Relaxed point defects in C39Si38GeAsB (P1)

Each is one defect in a periodic cell, named by the atoms that it adds and removes. Nearby atoms may have rearranged, and its site needn't be the most stable one. Unless it was free, the lattice is the bulk crystal's, which may come from another functional.

One Si vacancy (As2B2C78Ge2Si75), relaxed in r2SCAN:
159
Lattice="-4.672 10.1137 -0.0003 2.9228 -15.1699 -10.1164 -5.2563 -15.172 10.114" pbc="T T T"
Si 0.026 -9.43 -9.67
C 1.17 -15.506 -7.783
C 0.585 -12.465 -7.79
C 0.005 -9.437 -7.772
C -0.583 -6.398 -7.776
C -2.92 -8.429 -7.709
Si 1.744 -13.819 -7.176
Si -1.169 -12.812 -7.16
Si 1.17 -10.785 -7.144
Si -1.747 -9.784 -7.134
Si 0.589 -7.749 -7.149
Si -2.333 -6.738 -7.133
C -0.582 -15.854 -5.255
C -1.176 -12.818 -5.256
C -4.088 -11.75 -5.308
C 0.04 -4.744 -5.267
C -2.959 -3.717 -5.276
C -0.01 -18.895 -5.224
C 1.171 -10.792 -5.242
C -1.749 -9.793 -5.231
C 0.594 -7.756 -5.244
C -2.331 -6.747 -5.232
Si -0.614 -20.576 -4.591
Si -1.168 -17.539 -4.619
Si -1.744 -14.505 -4.628
Si 0.561 -12.464 -4.612
Si -2.352 -11.478 -4.616
Si 0 -9.447 -4.612
Si -2.924 -8.447 -4.609
Si -0.579 -6.428 -4.604
Si -3.513 -5.419 -4.609
As -1.163 -3.366 -4.6
Si -1.761 -0.309 -4.606
C -0.665 -20.677 -2.675
C -3.505 -19.524 -2.725
C -1.158 -17.562 -2.729
C -4.051 -16.514 -2.735
C -1.75 -14.533 -2.739
C -2.44 -11.552 -2.724
C -0.014 -9.468 -2.722
C -2.938 -8.477 -2.718
C -0.57 -6.444 -2.722
C -3.527 -5.432 -2.726
B -1.16 -3.368 -2.664
C -4.131 -2.36 -2.729
C -1.757 -0.295 -2.724
Si -1.766 -19.219 -2.085
Si -4.668 -18.181 -2.091
Si -2.311 -16.209 -2.097
Si -0.642 -11.164 -2.091
Si -3.564 -10.178 -2.078
Si -1.173 -8.122 -2.093
Si -4.093 -7.111 -2.094
Si -1.768 -5.116 -2.079
Si -4.675 -4.057 -2.095
Si -2.38 -1.974 -2.077
Si -2.919 1.036 -2.091
Si -3.487 4.073 -2.09
B -1.459 -21.908 -1.953
Si -5.079 -15.094 -2.022
Si -3.01 -13.306 -2.027
C -5.919 -12.038 -0.345
C -2.919 -27.295 -0.188
C -3.479 -24.264 -0.176
C -4.095 -21.21 -0.182
C -1.759 -19.19 -0.19
C -4.668 -18.197 -0.186
C -2.332 -16.173 -0.195
C -5.266 -15.23 -0.161
C -2.852 -13.139 -0.168
C -3.512 -10.122 -0.187
C -1.168 -8.103 -0.195
C -4.097 -7.091 -0.195
C -1.777 -5.132 -0.187
C -4.665 -4.049 -0.194
C -2.393 -1.957 -0.185
C -5.269 -1.008 -0.193
C -2.923 1.034 -0.193
C -3.503 4.065 -0.19
C -4.006 7.106 -0.18
Si -2.335 -25.621 0.447
Si -2.929 -22.564 0.421
Si -5.832 -21.555 0.443
Si -3.499 -19.537 0.442
Si -6.422 -18.531 0.433
Si -1.736 -14.499 0.449
Ge -4.697 -13.446 0.41
Si -2.333 -11.455 0.44
Si -5.268 -10.433 0.412
Si -2.922 -8.434 0.422
Si -5.844 -7.405 0.431
Si -3.515 -5.409 0.433
Ge -1.169 -3.369 0.432
Si -4.107 -2.354 0.441
Si -1.764 -0.314 0.438
Si -4.671 0.673 0.423
Si -2.341 2.714 0.428
Si -5.252 3.692 0.433
Si -4.073 -16.525 0.452
C -2.915 -22.573 2.326
C -3.495 -19.539 2.338
C -6.42 -18.533 2.338
C -4.076 -16.51 2.343
C -7.009 -15.495 2.34
C -2.34 -11.459 2.329
C -5.26 -10.45 2.31
C -2.921 -8.425 2.316
C -5.843 -7.402 2.32
C -3.516 -5.389 2.322
C -6.425 -4.379 2.34
C -4.093 -2.363 2.338
C -4.667 0.673 2.316
C -5.251 3.707 2.325
C -4.687 -13.458 2.388
Si -5.243 -19.89 2.947
Si -5.833 -16.837 2.944
Si -4.681 -8.755 2.924
Si -2.341 -6.732 2.929
Si -6.421 0.339 2.933
Si -2.908 -17.855 2.979
Si -3.505 -14.817 2.97
Si -6.432 -13.807 2.979
Si -4.088 -11.778 2.974
Si -7 -10.778 2.965
Si -5.259 -5.725 2.966
Si -2.93 -3.717 2.985
Si -5.844 -2.692 2.966
Si -3.507 -0.677 2.959
C -5.821 -16.81 4.842
C -4.719 -8.751 4.806
C -6.399 0.316 4.815
C -3.505 -14.814 4.871
C -6.426 -13.808 4.877
C -4.081 -11.777 4.875
C -6.99 -10.779 4.872
C -7.575 -7.736 4.89
C -5.266 -5.717 4.864
C -5.84 -2.692 4.866
Si -4.062 -16.495 5.509
Si -4.671 -13.464 5.499
Si -7.586 -12.459 5.504
Si -5.235 -10.428 5.504
Si -8.134 -9.426 5.516
Si -5.819 -7.381 5.527
Si -6.427 -4.367 5.498
Si -7.001 -1.346 5.492
As -2.934 -8.41 5.582
C -4.666 -13.458 7.394
C -7.57 -12.436 7.394
C -5.143 -10.361 7.398
C -8.096 -9.418 7.399
C -5.716 -7.345 7.444
C -8.723 -6.369 7.393
Si -5.254 -15.152 8.027
Si -5.798 -12.084 8.027
Si -6.339 -9.051 8.045
Si -9.271 -8.069 8.041
Si -6.993 -6.028 8.036
C -5.263 -15.161 9.93
